Relaxed crystal structures

Ba3PdO4 (Pmmm), relaxed in r2SCAN:
{"group": "Pmmm", "cell": {"a": 4.074, "b": 3.868, "c": 9.38}, "sites": [["Pd", "1a", 0, 0, 0], ["Ba", "2t", 0.5, 0.5, 0.2063], ["Ba", "1c", 0, 0, 0.5], ["O", "1b", 0.5, 0, 0], ["O", "2q", 0, 0, 0.2192], ["O", "1h", 0.5, 0.5, 0.5]]}

Sr3PdO4 (Pmmm), relaxed in r2SCAN:
{"group": "Pmmm", "cell": {"a": 3.946, "b": 3.553, "c": 8.958}, "sites": [["Pd", "1a", 0, 0, 0], ["Sr", "2t", 0.5, 0.5, 0.2119], ["Sr", "1c", 0, 0, 0.5], ["O", "1b", 0.5, 0, 0], ["O", "2q", 0, 0, 0.2283], ["O", "1h", 0.5, 0.5, 0.5]]}

Sr3PdO4 (Pmm2), relaxed in r2SCAN:
{"group": "Pmm2", "cell": {"a": 3.9, "b": 18.15, "c": 3.573}, "sites": [["Sr", "1c", 0.5, 0, 0.5291], ["Sr", "2h", 0.5, 0.2171, 0.4933], ["Sr", "2g", 0, 0.3606, -0.001], ["Sr", "1d", 0.5, 0.5, 0.5], ["Pd", "2g", 0, 0.1136, 0.0295], ["O", "1a", 0, 0, 0.0802], ["O", "2h", 0.5, 0.1123, 0.9445], ["O", "2g", 0, 0.2259, 0.0075], ["O", "2h", 0.5, 0.3597, 0.5016], ["O", "1b", 0, 0.5, 0.001]]}

Sr3PdO4 (P2/m), relaxed in r2SCAN:
{"group": "P2/m", "cell": {"a": 3.564, "b": 3.901, "c": 18.168, "beta": 90.11}, "sites": [["Sr", "1e", 0.5, 0.5, 0], ["Sr", "2n", 0.4878, 0.5, 0.2172], ["Sr", "2m", 0.9972, 0, 0.3607], ["Sr", "1h", 0.5, 0.5, 0.5], ["Pd", "2m", 0.015, 0, 0.114], ["O", "1a", 0, 0, 0], ["O", "2n", 0.9353, 0.5, 0.1121], ["O", "2m", 0.0083, 0, 0.2261], ["O", "2n", 0.4998, 0.5, 0.3598], ["O", "1c", 0, 0, 0.5]]}

TlPt3O4 (Fm-3m), relaxed in r2SCAN:
{"group": "Fm-3m", "cell": {"a": 9.686}, "sites": [["Tl", "4a", 0, 0, 0], ["Tl", "4b", 0.5, 0.5, 0.5], ["Pt", "24d", 0, 0.25, 0.25], ["O", "32f", 0.1426, 0.1426, 0.1426]]}

PbPd3O4 (Imma), relaxed in HSEsol:
{"group": "Imma", "cell": {"a": 17.933, "b": 5.322, "c": 4.414}, "sites": [["Pb", "4e", 0, 0.25, 0.2843], ["Pd", "4c", 0.25, 0.25, 0.25], ["Pd", "8i", 0.1359, 0.25, 0.7556], ["O", "8f", 0.0793, 0, 0], ["O", "8f", 0.3075, 0, 0]]}

Ba3PtO4 (Pmm2), relaxed in HSEsol:
{"group": "Pmm2", "cell": {"a": 3.997, "b": 9.268, "c": 3.861}, "sites": [["Ba", "1a", 0, 0, 0], ["Ba", "2h", 0.5, 0.293, 0.4975], ["Pt", "1b", 0, 0.5, 0.0163], ["O", "1c", 0.5, 0, 0.509], ["O", "1d", 0.5, 0.5, 0.973], ["O", "2g", 0, 0.2802, 0.0107]]}

Sr3PtO4 (Pmma), relaxed in HSEsol:
{"group": "Pmma", "cell": {"a": 7.603, "b": 8.949, "c": 3.615}, "sites": [["Pt", "2a", 0, 0, 0], ["Sr", "4k", 0.25, 0.2157, 0.5353], ["Sr", "2b", 0, 0.5, 0], ["O", "2e", 0.25, 0, 0.1473], ["O", "4g", 0, 0.2282, 0], ["O", "2f", 0.25, 0.5, 0.5031]]}

Ba3PtO4 (Pmm2), relaxed in r2SCAN:
{"group": "Pmm2", "cell": {"a": 4.036, "b": 9.389, "c": 3.926}, "sites": [["Ba", "1a", 0, 0, 0], ["Ba", "2h", 0.5, 0.2928, 0.4961], ["Pt", "1b", 0, 0.5, 0.0237], ["O", "1c", 0.5, 0, 0.5112], ["O", "1d", 0.5, 0.5, 0.9591], ["O", "2g", 0, 0.2798, 0.015]]}

Ba3PtO4 (C2/m), relaxed in HSEsol:
{"group": "C2/m", "cell": {"a": 18.566, "b": 7.948, "c": 3.882, "beta": 89.56}, "sites": [["Ba", "4g", 0, 0.2463, 0], ["Ba", "4i", 0.1486, 0, 0.5113], ["Ba", "4i", 0.356, 0, 0.5283], ["Pt", "4e", 0.25, 0.25, 0], ["O", "2c", 0, 0, 0.5], ["O", "2d", 0, 0.5, 0.5], ["O", "4i", 0.2595, 0, 0.0612], ["O", "8j", 0.1402, 0.2426, 0.0005]]}

Ba3PtO4 (Cmm2), relaxed in HSEsol:
{"group": "Cmm2", "cell": {"a": 7.939, "b": 37.5, "c": 3.872}, "sites": [["Ba", "2a", 0, 0, 0], ["Ba", "2b", 0, 0.5, 0.0004], ["Ba", "4e", 0, 0.1443, 0.0209], ["Ba", "4e", 0, 0.2495, 0.9583], ["Ba", "4e", 0, 0.3544, 0.979], ["Ba", "8f", 0.251, 0.072, 0.5003], ["Pt", "8f", 0.251, 0.1954, 0.4888], ["O", "4c", 0.25, 0.25, 0.4349], ["O", "4d", 0.2508, 0, 0.5005], ["O", "4e", 0, 0.0718, -0.0003], ["O", "4e", 0, 0.1917, 0.5501], ["O", "4e", 0, 0.3011, 0.4205], ["O", "4e", 0, 0.4279, 0.9996], ["O", "8f", 0.2548, 0.1417, 0.5]]}

Ba3PtO4 (Cmm2), relaxed in r2SCAN:
{"group": "Cmm2", "cell": {"a": 7.98, "b": 38.007, "c": 3.957}, "sites": [["Ba", "2a", 0, 0, 0.97], ["Ba", "2b", 0, 0.5, 0.9306], ["Ba", "4e", 0, 0.1058, 0.038], ["Ba", "4e", 0, 0.3954, 0.9794], ["Ba", "8f", 0.2514, 0.1781, 0.5071], ["Ba", "4e", 0, 0.2498, 0.0069], ["Pt", "8f", 0.251, 0.0547, 0.49], ["O", "4d", 0.2351, 0, 0.4338], ["O", "4e", 0, 0.0584, 0.5862], ["O", "4e", 0, 0.4499, 0.3884], ["O", "8f", 0.2567, 0.1085, 0.5021], ["O", "4e", 0, 0.1783, 0.0058], ["O", "4e", 0, 0.3218, 0.0063], ["O", "4c", 0.25, 0.25, 0.5056]]}

Ba3PtO4 (I4/mmm), relaxed in r2SCAN:
{"group": "I4/mmm", "cell": {"a": 6.4, "c": 7.114}, "sites": [["Ba", "2a", 0, 0, 0], ["Ba", "4d", 0, 0.5, 0.25], ["Pt", "2b", 0, 0, 0.5], ["O", "8h", 0.2743, 0.2743, 0]]}

Ba3PtO4 (P-1), relaxed in r2SCAN:
{"group": "P-1", "cell": {"a": 8.026, "b": 3.943, "c": 18.843, "alpha": 89.4, "beta": 90, "gamma": 89.98}, "sites": [["Pt", "2i", 0.1251, 0.2533, 0.1777], ["Pt", "2i", 0.6248, 0.2531, 0.1775], ["Ba", "2i", 0.3763, 0.7666, 0.0755], ["Ba", "2i", 0.8733, 0.7186, 0.0721], ["Ba", "2i", 0.375, 0.7887, 0.2834], ["Ba", "2i", 0.8751, 0.7399, 0.2794], ["Ba", "2i", 0.1231, 0.2542, 0.4276], ["Ba", "2i", 0.6268, 0.2544, 0.4281], ["O", "2i", 0.375, 0.3331, 0.187], ["O", "2i", 0.875, 0.1759, 0.1682], ["O", "2i", 0.1322, 0.2544, 0.0679], ["O", "2i", 0.618, 0.2522, 0.0672], ["O", "2i", 0.118, 0.2531, 0.2876], ["O", "2i", 0.6319, 0.2533, 0.2874], ["O", "2i", 0.3745, 0.7526, 0.4284], ["O", "2i", 0.8754, 0.7526, 0.4276]]}
